Relaxed crystal structures

MgSb2Se4 (R-3m), relaxed in r2SCAN+rVV10:
{"group": "R-3m", "cell": {"a": 4.002, "c": 38.573}, "sites": [["Mg", "3a", 0, 0, 0], ["Sb", "6c", 0, 0, 0.4225], ["Se", "6c", 0, 0, 0.1289], ["Se", "6c", 0, 0, 0.2948]]}
